Relaxed structures from a DFT study of Be on Zn's site at the intrinsic stacking fault on (111) in ZnSe (F-43m)

They can include metastable forms and reference structures, such as a clean host or a free molecule. Learned potentials proposed many of the starting structures, and made any amorphous part.

A guest at one site (BeSe96Zn95), relaxed in r2SCAN:
192
Lattice="12.0207 -6.9402 0 0 13.8803 0 0 0 26.1967" pbc="T T T"
Se 6.011 -3.471 2.445
Se 10.015 -3.469 2.44
Se 0 0 2.441
Se 4.007 0 2.441
Se 8.015 -0.001 2.445
Se 2.004 3.47 2.441
Se 6.013 3.471 2.44
Se 10.017 3.47 2.445
Se 0 6.941 2.445
Se 4.007 6.941 2.445
Se 8.013 6.939 2.445
Se 2.004 10.408 2.44
Zn 8.015 -4.628 3.266
Zn 12.019 -4.626 3.258
Zn 6.01 -1.156 3.263
Zn 10.019 -1.157 3.266
Zn 4.009 2.315 3.258
Zn 8.013 2.312 3.266
Zn 2.004 5.783 3.263
Zn 6.009 5.783 3.266
Zn 10.018 5.784 3.263
Zn 0 9.255 3.266
Zn 4.007 9.255 3.266
Zn 2.004 12.721 3.258
Se 8.018 -4.63 5.723
Se 12.018 -4.625 5.713
Se 6.011 -1.157 5.719
Se 10.022 -1.158 5.723
Se 4.01 2.315 5.713
Se 8.01 2.31 5.723
Se 2.004 5.784 5.719
Se 6.006 5.782 5.723
Se 10.017 5.783 5.719
Se -0.001 9.258 5.723
Se 4.008 9.259 5.723
Se 2.004 12.721 5.713
Zn 10.023 -5.787 6.546
Zn 4.007 -2.307 6.546
Zn 8.015 -2.314 6.536
Zn 2.004 1.157 6.514
Zn 6.005 1.153 6.546
Zn 10.017 1.157 6.54
Zn 0.006 4.624 6.546
Zn 4.001 4.624 6.546
Zn 8.013 4.626 6.536
Zn 2.004 8.098 6.536
Zn 6.011 8.097 6.54
Zn 0 11.574 6.546
Se 10.032 -5.79 9.003
Se 4.006 -2.297 9.003
Se 8.014 -2.314 8.99
Se 5.996 1.15 9.003
Se 2.004 1.157 8.964
Se 10.017 1.157 8.996
Se 0.013 4.618 9.003
Se 3.994 4.618 9.003
Se 8.014 4.627 8.99
Se 2.004 8.097 8.99
Se 6.011 8.097 8.996
Se 0.001 11.583 9.003
Zn 6.008 -3.466 9.815
Zn 10.019 -3.471 9.808
Zn 0.027 0.016 9.849
Zn 3.98 0.016 9.849
Zn 8.009 0.001 9.815
Zn 2.003 3.439 9.849
Zn 6.009 3.47 9.808
Zn 10.02 3.474 9.815
Zn 0.002 6.936 9.815
Zn 4.005 6.936 9.815
Zn 8.019 6.941 9.815
Zn 2.004 10.412 9.808
Se 5.986 -3.451 12.274
Se 10.011 -3.466 12.266
Se 7.985 0.011 12.274
Se 0.137 0.079 12.32
Se 3.87 0.079 12.32
Se 2.004 3.312 12.32
Se 6.017 3.474 12.266
Se 10.041 3.489 12.274
Se 0.004 6.91 12.274
Se 4.003 6.91 12.274
Se 8.042 6.952 12.274
Se 2.004 10.403 12.265
Zn 10.068 -5.778 13.089
Zn 3.977 -2.273 13.089
Zn 8.005 -2.308 13.091
Be 2.003 1.157 13.085
Zn 5.96 1.162 13.089
Zn 10.017 1.157 13.085
Zn 0.02 4.581 13.089
Zn 3.987 4.581 13.089
Zn 8.023 4.632 13.091
Zn 2.003 8.087 13.091
Zn 6.01 8.097 13.085
Zn 0.03 11.607 13.089
Se 2.003 1.157 15.379
Se 10.021 -5.782 15.546
Se 4.004 -2.311 15.546
Se 8.013 -2.313 15.549
Se 6.007 1.158 15.546
Se 10.017 1.157 15.544
Se 0.001 4.623 15.546
Se 4.006 4.623 15.546
Se 8.015 4.627 15.549
Se 2.003 8.096 15.549
Se 6.01 8.097 15.544
Se 0.003 11.569 15.546
Zn 0.027 0.016 16.324
Zn 3.98 0.016 16.324
Zn 2.003 3.439 16.324
Zn 6.008 -3.469 16.364
Zn 10.017 -3.47 16.366
Zn 8.012 0.001 16.364
Zn 6.01 3.47 16.366
Zn 10.019 3.471 16.364
Zn 0 6.938 16.364
Zn 4.007 6.938 16.364
Zn 8.016 6.941 16.364
Zn 2.003 10.41 16.366
Se 10.016 -3.47 18.82
Se 0.013 0.007 18.786
Se 3.994 0.007 18.786
Se 8.011 0.003 18.818
Se 2.003 3.455 18.786
Se 6.012 3.471 18.82
Se 10.021 3.471 18.817
Se -0.001 6.936 18.817
Se 4.008 6.936 18.817
Se 8.016 6.943 18.817
Se 2.003 10.409 18.82
Se 6.007 10.411 18.818
Zn 8.012 -4.624 19.637
Zn 2.003 -1.154 19.628
Zn 10.014 -1.156 19.637
Zn 5.998 -1.15 19.62
Zn 0.002 2.312 19.628
Zn 4.005 2.312 19.628
Zn 8.016 2.316 19.637
Zn 2.003 5.769 19.62
Zn 6.014 5.784 19.637
Zn 10.03 5.791 19.62
Zn 0.001 9.25 19.637
Zn 4.006 9.25 19.637
Se 8.013 -4.626 22.092
Se 2.003 -1.156 22.084
Se 6.005 -1.154 22.079
Se 10.015 -1.156 22.092
Se 0.001 2.313 22.084
Se 4.006 2.313 22.084
Se 8.015 2.315 22.092
Se 2.004 5.777 22.079
Se 6.012 5.784 22.092
Se 10.023 5.787 22.079
Se 0.001 9.251 22.092
Se 4.006 9.252 22.092
Zn 10.018 -5.783 22.906
Zn 4.006 -2.313 22.906
Zn 8.008 -2.31 22.905
Zn 2.004 1.157 22.906
Zn 6.009 1.157 22.906
Zn 10.017 1.157 22.912
Zn 0 4.625 22.906
Zn 4.007 4.625 22.906
Zn 8.02 4.63 22.905
Zn 2.004 8.09 22.905
Zn 6.01 8.097 22.912
Zn 0.001 11.567 22.906
Se 10.017 -5.783 25.362
Se 4.007 -2.314 25.362
Se 8.011 -2.312 25.362
Se 2.004 1.156 25.362
Se 6.011 1.157 25.362
Se 10.017 1.156 25.367
Se 0 4.626 25.362
Se 4.007 4.626 25.362
Se 8.017 4.628 25.362
Se 2.004 8.093 25.362
Se 6.01 8.097 25.367
Se 0 11.566 25.362
Zn 6.01 -3.47 26.186
Zn 10.015 -3.469 26.181
Zn 0 0 26.182
Zn 4.007 0 26.182
Zn 8.013 0 26.186
Zn 2.004 3.47 26.182
Zn 6.013 3.471 26.181
Zn 10.018 3.47 26.186
Zn 0 6.939 26.186
Zn 4.007 6.939 26.186
Zn 8.015 6.94 26.186
Zn 2.004 10.407 26.181

A guest at one site (BeSe96Zn95), relaxed in r2SCAN:
192
Lattice="12.0207 -6.9402 0 0 13.8803 0 0 0 26.1967" pbc="T T T"
Se 10.018 -3.469 2.448
Se 0 0 2.445
Se 4.008 -0.001 2.448
Se 8.014 0 2.441
Se 2.003 3.471 2.448
Se 10.016 3.47 2.448
Se 4.007 6.94 2.441
Se 8.013 6.939 2.448
Se 2.005 10.41 2.448
Se 6.02 -3.476 2.452
Se 6.001 3.464 2.452
Se 0 6.951 2.452
Zn 8.024 -4.633 3.282
Zn 2.003 -1.157 3.265
Zn 6.014 -1.16 3.263
Zn 10.019 -1.153 3.263
Zn 0 2.313 3.265
Zn 3.997 2.307 3.282
Zn 8.01 2.312 3.263
Zn 2.003 5.787 3.263
Zn 6.008 5.781 3.263
Zn 10.018 5.784 3.265
Zn 0 9.265 3.282
Zn 4.011 9.252 3.263
Se 8.038 -4.641 5.743
Se 2.006 -1.158 5.72
Se 6.018 -1.162 5.717
Se 10.018 -1.148 5.717
Se 0 2.315 5.72
Se 3.984 2.3 5.743
Se 8.007 2.309 5.717
Se 2.003 5.792 5.717
Se 6.004 5.779 5.717
Se 10.016 5.782 5.72
Se 4.015 9.25 5.717
Se 0 9.281 5.743
Zn 4.012 -2.316 6.529
Zn 8.022 -2.318 6.538
Zn 6.003 1.152 6.538
Zn 10.018 1.166 6.538
Zn 0.001 4.632 6.529
Zn 4 4.622 6.538
Zn 8.01 4.624 6.529
Zn 2.004 8.106 6.538
Zn 6.019 8.092 6.538
Zn 10.045 -5.799 6.576
Zn 1.976 1.141 6.576
Zn 0.001 11.598 6.576
Se 10.154 -5.863 9.042
Se 4.014 -2.317 8.981
Se 8.039 -2.331 8.991
Se 1.867 1.078 9.042
Se 5.983 1.143 8.991
Se 10.02 1.187 8.991
Se 0 4.634 8.981
Se 3.982 4.609 8.991
Se 8.008 4.623 8.981
Se 2.002 8.127 8.991
Se 6.038 8.084 8.991
Se 0 11.724 9.042
Zn 6.02 -3.476 9.803
Zn 10.048 -3.511 9.806
Be 0.001 0 9.806
Zn 3.958 -0.006 9.805
Zn 8.014 0 9.803
Zn 1.974 3.43 9.806
Zn 6.001 3.465 9.803
Zn 10.038 3.516 9.806
Zn 4.007 6.94 9.803
Zn 8.064 6.934 9.806
Zn 0.001 6.951 9.803
Zn 1.984 10.456 9.805
Se 0 0 12.101
Se 6.011 -3.47 12.262
Se 10.02 -3.472 12.263
Se 4.004 -0.001 12.263
Se 8.014 0 12.263
Se 2.002 3.468 12.263
Se 6.01 3.47 12.262
Se 10.018 3.473 12.263
Se 0 6.94 12.262
Se 4.007 6.94 12.263
Se 8.017 6.939 12.263
Se 2.003 10.413 12.263
Zn 10.044 -5.799 13.048
Zn 1.978 1.141 13.048
Zn 0 11.597 13.048
Zn 4.007 -2.313 13.086
Zn 8.014 -2.315 13.087
Zn 6.009 1.157 13.087
Zn 10.019 1.157 13.087
Zn 0 4.626 13.086
Zn 4.007 4.625 13.087
Zn 8.014 4.627 13.086
Zn 2.002 8.098 13.087
Zn 6.012 8.097 13.087
Se 10.029 -5.79 15.515
Se 4.008 -2.314 15.544
Se 8.016 -2.315 15.545
Se 1.993 1.15 15.515
Se 6.009 1.156 15.545
Se 10.018 1.159 15.545
Se 0 4.628 15.544
Se 4.006 4.625 15.546
Se 8.013 4.626 15.544
Se 2.003 8.099 15.545
Se 6.013 8.096 15.546
Se 0 11.58 15.515
Zn 6.012 -3.471 16.366
Zn 10.02 -3.479 16.354
Zn 0 0 16.366
Zn 3.998 0.002 16.354
Zn 8.014 0 16.366
Zn 2.001 3.461 16.354
Zn 6.01 3.469 16.366
Zn 10.024 3.477 16.354
Zn 0 6.941 16.366
Zn 4.007 6.94 16.366
Zn 8.023 6.942 16.354
Zn 1.997 10.417 16.354
Se 6.01 -3.47 18.82
Se 10.018 -3.474 18.811
Se 0 0 18.817
Se 4.004 0.002 18.811
Se 8.014 0 18.82
Se 2.003 3.466 18.811
Se 6.012 3.47 18.82
Se 10.021 3.472 18.811
Se 0 6.939 18.82
Se 4.007 6.94 18.82
Se 8.017 6.942 18.811
Se 2.001 10.412 18.811
Zn 8.015 -4.627 19.636
Zn 2.004 -1.157 19.637
Zn 6.007 -1.155 19.635
Zn 10.017 -1.161 19.635
Zn 0 2.314 19.637
Zn 4.007 2.313 19.636
Zn 8.018 2.315 19.635
Zn 2.004 5.779 19.635
Zn 6.014 5.785 19.635
Zn 10.017 5.783 19.637
Zn 0 9.254 19.636
Zn 4.004 9.255 19.635
Se 8.014 -4.627 22.091
Se 2.004 -1.157 22.093
Se 6.009 -1.156 22.091
Se 10.018 -1.158 22.091
Se 0 2.314 22.093
Se 4.007 2.313 22.091
Se 8.015 2.314 22.091
Se 2.004 5.782 22.091
Se 6.012 5.784 22.091
Se 10.017 5.783 22.093
Se 0 9.254 22.091
Se 4.006 9.254 22.091
Zn 10.017 -5.783 22.912
Zn 4.008 -2.314 22.915
Zn 8.013 -2.313 22.91
Zn 2.004 1.157 22.912
Zn 6.011 1.157 22.911
Zn 10.018 1.156 22.91
Zn 0 4.627 22.915
Zn 4.008 4.627 22.911
Zn 8.014 4.626 22.915
Zn 2.003 8.096 22.91
Zn 6.01 8.098 22.91
Zn 0 11.567 22.912
Se 10.017 -5.783 25.368
Se 4.009 -2.315 25.372
Se 8.014 -2.314 25.366
Se 2.004 1.157 25.368
Se 6.01 1.157 25.366
Se 10.018 1.157 25.366
Se 0 4.629 25.372
Se 4.007 4.626 25.366
Se 8.012 4.625 25.372
Se 2.003 8.097 25.366
Se 6.011 8.097 25.366
Se 0 11.566 25.368
Zn 6.014 -3.472 26.192
Zn 10.017 -3.47 26.189
Zn 0 0 26.186
Zn 4.008 0 26.189
Zn 8.014 0 26.184
Zn 2.004 3.47 26.189
Zn 6.007 3.468 26.192
Zn 10.018 3.47 26.189
Zn 0 6.944 26.192
Zn 4.007 6.94 26.184
Zn 8.014 6.94 26.189
Zn 2.004 10.41 26.189

A guest at one site (BeSe96Zn95), relaxed in r2SCAN:
192
Lattice="12.0207 -6.9402 0 0 13.8803 0 0 0 26.1967" pbc="T T T"
Se 6.008 -3.468 2.437
Se 10.017 -3.47 2.437
Se 0.001 0 2.437
Se 4.008 0 2.437
Se 8.014 0 2.444
Se 2.005 3.47 2.437
Se 6.014 3.472 2.437
Se 10.018 3.47 2.437
Se 0.001 6.936 2.437
Se 4.008 6.94 2.444
Se 8.014 6.941 2.437
Se 2.004 10.41 2.437
Zn 8.012 -4.625 3.255
Zn 2.004 -1.157 3.257
Zn 6.01 -1.156 3.262
Zn 10.018 -1.158 3.262
Zn 0.001 2.314 3.256
Zn 4.01 2.315 3.255
Zn 8.015 2.314 3.262
Zn 2.004 5.782 3.262
Zn 6.012 5.784 3.262
Zn 10.018 5.783 3.256
Zn 0.001 9.251 3.255
Zn 4.007 9.254 3.262
Se 8.012 -4.626 5.711
Se 2.005 -1.157 5.712
Se 6.01 -1.158 5.718
Se 10.019 -1.157 5.718
Se 0.001 2.314 5.712
Se 4.01 2.315 5.711
Se 8.014 2.314 5.718
Se 2.003 5.783 5.718
Se 6.012 5.783 5.718
Se 10.017 5.783 5.712
Se 0.001 9.251 5.711
Se 4.008 9.254 5.718
Zn 10.016 -5.782 6.527
Zn 4.006 -2.313 6.539
Zn 8.015 -2.314 6.537
Zn 2.006 1.158 6.527
Zn 6.01 1.156 6.537
Zn 10.018 1.157 6.537
Zn 0.001 4.625 6.539
Zn 4.007 4.626 6.537
Zn 8.016 4.628 6.539
Zn 2.004 8.098 6.537
Zn 6.012 8.096 6.537
Zn 0.001 11.564 6.527
Se 10.016 -5.782 8.982
Se 4.005 -2.312 8.996
Se 8.017 -2.315 8.993
Se 2.006 1.158 8.982
Se 6.008 1.155 8.993
Se 10.017 1.16 8.993
Se 0 4.624 8.996
Se 4.004 4.625 8.993
Se 8.017 4.628 8.996
Se 2.004 8.1 8.993
Se 6.013 8.095 8.993
Se 0 11.565 8.982
Zn 6.011 -3.47 9.813
Zn 10.019 -3.476 9.823
Zn 0 0 9.79
Zn 4.002 0.002 9.823
Zn 8.014 0 9.816
Zn 2.003 3.464 9.823
Zn 6.011 3.47 9.813
Zn 10.023 3.474 9.823
Zn 0 6.94 9.813
Zn 4.007 6.94 9.816
Zn 8.02 6.942 9.823
Zn 1.999 10.414 9.823
Se 0 0 12.246
Se 6.009 -3.469 12.273
Se 10.018 -3.487 12.286
Se 3.992 0.007 12.286
Se 8.014 0 12.278
Se 2.003 3.453 12.286
Se 6.012 3.471 12.273
Se 10.031 3.479 12.286
Se 0 6.938 12.273
Se 4.007 6.94 12.278
Se 8.029 6.947 12.286
Se 1.99 10.419 12.286
Zn 10.045 -5.799 13.135
Zn 4.005 -2.312 13.095
Zn 8.016 -2.317 13.099
Zn 1.976 1.141 13.135
Zn 6.006 1.156 13.099
Zn 10.02 1.16 13.099
Zn 0 4.624 13.095
Zn 4.005 4.623 13.099
Zn 8.016 4.628 13.095
Zn 2.001 8.1 13.099
Zn 6.015 8.097 13.099
Zn 0 11.598 13.134
Se 10.155 -5.863 15.605
Se 4.011 -2.316 15.552
Se 8.036 -2.332 15.557
Se 1.866 1.077 15.605
Se 5.984 1.146 15.557
Se 10.022 1.185 15.557
Se 0 4.631 15.552
Se 3.985 4.608 15.557
Se 8.01 4.624 15.552
Se 1.999 8.125 15.557
Se 6.037 8.087 15.557
Se 0 11.725 15.605
Zn 6.018 -3.474 16.369
Zn 10.043 -3.512 16.367
Be 0 0 16.366
Zn 3.958 -0.002 16.367
Zn 8.014 0 16.363
Zn 1.978 3.428 16.367
Zn 6.003 3.466 16.369
Zn 10.041 3.513 16.367
Zn 0 6.948 16.369
Zn 4.007 6.94 16.363
Zn 8.063 6.939 16.367
Zn 1.98 10.453 16.367
Se 0 0 18.649
Se 6.01 -3.47 18.822
Se 10.016 -3.474 18.819
Se 4.004 0.003 18.819
Se 8.014 0 18.817
Se 2.005 3.466 18.819
Se 6.012 3.471 18.822
Se 10.022 3.471 18.819
Se 0 6.939 18.822
Se 4.007 6.94 18.817
Se 8.017 6.943 18.819
Se 1.999 10.411 18.819
Zn 8.013 -4.626 19.64
Zn 6.009 -1.155 19.634
Zn 10.017 -1.16 19.634
Zn 1.977 -1.141 19.591
Zn 0 2.283 19.592
Zn 4.009 2.314 19.64
Zn 8.017 2.314 19.634
Zn 2.005 5.78 19.634
Zn 6.013 5.785 19.634
Zn 10.044 5.798 19.592
Zn 0 9.251 19.64
Zn 4.004 9.254 19.634
Se 8.013 -4.626 22.093
Se 6.008 -1.154 22.089
Se 10.017 -1.161 22.089
Se 1.991 -1.149 22.055
Se 0 2.298 22.055
Se 4.009 2.314 22.093
Se 8.018 2.314 22.089
Se 2.005 5.78 22.089
Se 6.013 5.786 22.089
Se 10.031 5.791 22.055
Se 0 9.252 22.093
Se 4.004 9.254 22.089
Zn 10.021 -5.785 22.899
Zn 3.994 -2.306 22.89
Zn 8.011 -2.312 22.909
Zn 2.001 1.155 22.899
Zn 6.014 1.159 22.909
Zn 10.019 1.153 22.909
Zn 0 4.612 22.89
Zn 4.011 4.628 22.909
Zn 8.027 4.634 22.89
Zn 2.003 8.093 22.909
Zn 6.008 8.099 22.909
Zn 0.001 11.57 22.899
Se 4.002 -2.31 25.35
Se 0.001 4.62 25.35
Se 8.02 4.63 25.35
Se 10.019 -5.784 25.354
Se 8.012 -2.313 25.364
Se 2.003 1.156 25.355
Se 6.013 1.158 25.364
Se 10.018 1.154 25.364
Se 4.01 4.627 25.364
Se 2.004 8.095 25.364
Se 6.009 8.098 25.364
Se 0.001 11.568 25.355
Zn 6.005 -3.466 26.177
Zn 10.018 -3.471 26.177
Zn 0.001 0 26.178
Zn 4.007 0.001 26.177
Zn 8.014 0 26.185
Zn 2.004 3.469 26.177
Zn 6.017 3.474 26.177
Zn 10.019 3.47 26.177
Zn 0.001 6.933 26.177
Zn 4.008 6.94 26.185
Zn 8.015 6.941 26.177
Zn 2.003 10.411 26.177

A guest at one site (BeSe96Zn95), relaxed in r2SCAN:
192
Lattice="12.0207 -6.9402 0 0 13.8803 0 0 0 26.1967" pbc="T T T"
Se 6.007 -3.469 2.435
Se 10.016 -3.469 2.439
Se 0.013 0.007 2.402
Se 3.995 0.007 2.402
Se 8.012 0.003 2.435
Se 2.004 3.455 2.402
Se 6.012 3.471 2.439
Se 10.021 3.471 2.435
Se -0.001 6.937 2.435
Se 4.008 6.937 2.435
Se 8.017 6.943 2.435
Se 2.004 10.409 2.439
Zn 2.004 -1.153 3.246
Zn 5.998 -1.149 3.238
Zn 0.003 2.312 3.246
Zn 4.004 2.312 3.246
Zn 2.004 5.769 3.238
Zn 10.03 5.791 3.238
Zn 8.012 -4.624 3.256
Zn 10.014 -1.156 3.256
Zn 8.017 2.316 3.256
Zn 6.014 5.784 3.256
Zn 0.001 9.25 3.256
Zn 4.006 9.25 3.256
Se 8.013 -4.626 5.71
Se 2.004 -1.155 5.701
Se 6.005 -1.153 5.697
Se 10.016 -1.156 5.71
Se 0.002 2.313 5.701
Se 4.006 2.313 5.701
Se 8.016 2.314 5.71
Se 2.004 5.777 5.697
Se 6.012 5.784 5.71
Se 10.023 5.787 5.697
Se 0.001 9.252 5.71
Se 4.007 9.252 5.71
Zn 10.019 -5.783 6.524
Zn 4.006 -2.313 6.524
Zn 8.009 -2.31 6.523
Zn 2.004 1.157 6.525
Zn 6.01 1.157 6.524
Zn 10.018 1.157 6.531
Zn 0.001 4.625 6.524
Zn 4.007 4.626 6.524
Zn 8.02 4.63 6.523
Zn 2.004 8.09 6.523
Zn 6.011 8.097 6.531
Zn 0.002 11.568 6.524
Se 10.018 -5.783 8.98
Se 4.007 -2.313 8.98
Se 8.012 -2.312 8.98
Se 2.004 1.157 8.981
Se 6.01 1.157 8.98
Se 10.018 1.157 8.986
Se 0.001 4.627 8.98
Se 4.007 4.627 8.98
Se 8.016 4.628 8.98
Se 2.004 8.095 8.98
Se 6.011 8.097 8.986
Se 0.001 11.567 8.98
Zn 6.011 -3.469 9.808
Zn 10.017 -3.469 9.804
Zn 0.001 0 9.807
Zn 4.007 0 9.807
Zn 8.013 0 9.808
Zn 2.004 3.47 9.807
Zn 6.012 3.471 9.804
Zn 10.018 3.471 9.808
Zn 0.001 6.939 9.808
Zn 4.007 6.939 9.808
Zn 8.016 6.94 9.808
Zn 2.004 10.409 9.804
Se 6.012 -3.469 12.269
Se 10.019 -3.471 12.266
Se 0 0 12.268
Se 4.008 0 12.268
Se 8.013 -0.002 12.269
Se 2.004 3.47 12.268
Se 6.01 3.47 12.266
Se 10.017 3.472 12.269
Se 0.002 6.94 12.269
Se 4.005 6.94 12.269
Se 8.015 6.938 12.269
Se 2.004 10.411 12.266
Zn 10.018 -5.783 13.096
Zn 4.007 -2.314 13.096
Zn 8.017 -2.315 13.099
Zn 2.004 1.157 13.093
Zn 6.011 1.157 13.096
Zn 10.018 1.157 13.092
Zn 0 4.626 13.096
Zn 4.008 4.626 13.096
Zn 8.011 4.625 13.099
Zn 2.004 8.101 13.099
Zn 6.011 8.097 13.092
Zn 0.001 11.567 13.096
Se 4.009 -2.313 15.557
Se 8.024 -2.319 15.561
Se 2.004 1.157 15.553
Se 6.011 1.155 15.557
Se 10.018 1.157 15.551
Se 0.001 4.628 15.557
Se 4.006 4.628 15.557
Se 8.005 4.621 15.561
Se 2.004 8.108 15.561
Se 6.011 8.097 15.551
Se 10.017 8.095 15.557
Se -0.001 11.567 15.557
Zn 6.015 -3.471 16.374
Zn 10.028 -3.476 16.392
Zn 0.001 0 16.376
Zn 4.007 0 16.375
Zn 8.017 -0.003 16.374
Zn 2.004 3.469 16.375
Zn 6.001 3.464 16.393
Zn 10.014 3.469 16.374
Zn 0.002 6.944 16.374
Zn 4.006 6.944 16.374
Zn 8.012 6.937 16.374
Zn 2.004 10.422 16.392
Se 6.018 -3.473 18.828
Se 4.009 -0.001 18.83
Se 8.021 -0.005 18.828
Se 2.004 3.472 18.83
Se 10.01 3.467 18.828
Se 0.001 6.948 18.828
Se 4.006 6.948 18.828
Se 8.008 6.935 18.828
Se 12.019 6.939 18.83
Se 10.042 -3.484 18.852
Se 5.987 3.456 18.852
Se 2.004 10.438 18.852
Zn 8.022 -4.631 19.647
Zn 6.015 -1.159 19.641
Zn 10.025 -1.162 19.648
Zn 8.007 2.309 19.647
Zn 2.004 5.788 19.641
Zn 6.004 5.779 19.647
Zn 10.014 5.781 19.641
Zn 0.001 9.262 19.647
Zn 4.007 9.262 19.647
Zn 2.004 -1.125 19.686
Zn 0.028 2.297 19.686
Zn 3.98 2.297 19.686
Se 8.041 -4.639 22.101
Se 6.015 -1.159 22.094
Se 10.041 -1.174 22.101
Se 7.988 2.302 22.101
Se 2.004 5.788 22.094
Se 5.987 5.766 22.101
Se 10.013 5.781 22.094
Se 0.004 9.282 22.101
Se 4.004 9.282 22.101
Se 2.004 -1 22.152
Se 0.137 2.235 22.152
Se 3.871 2.235 22.152
Zn 10.067 -5.786 22.91
Zn 3.985 -2.27 22.91
Zn 8.022 -2.318 22.909
Be 2.004 1.157 22.912
Zn 5.962 1.154 22.91
Zn 10.018 1.157 22.906
Zn 0.027 4.585 22.91
Zn 3.981 4.585 22.91
Zn 8.006 4.622 22.909
Zn 2.004 8.106 22.909
Zn 6.011 8.097 22.906
Zn 0.023 11.61 22.91
Se 2.004 1.157 25.194
Se 10.02 -5.781 25.363
Se 4.004 -2.313 25.363
Se 8.013 -2.313 25.363
Se 6.008 1.159 25.363
Se 10.018 1.157 25.361
Se -0.001 4.623 25.363
Se 4.008 4.623 25.363
Se 8.015 4.627 25.363
Se 2.004 8.096 25.363
Se 6.011 8.097 25.361
Se 0.004 11.568 25.363
Zn 0.027 0.015 26.136
Zn 3.981 0.015 26.136
Zn 2.004 3.44 26.136
Zn 6.009 -3.469 26.178
Zn 10.016 -3.469 26.182
Zn 8.013 0.001 26.178
Zn 6.013 3.471 26.182
Zn 10.019 3.471 26.178
Zn 0 6.938 26.178
Zn 4.008 6.938 26.178
Zn 8.016 6.941 26.178
Zn 2.004 10.408 26.182
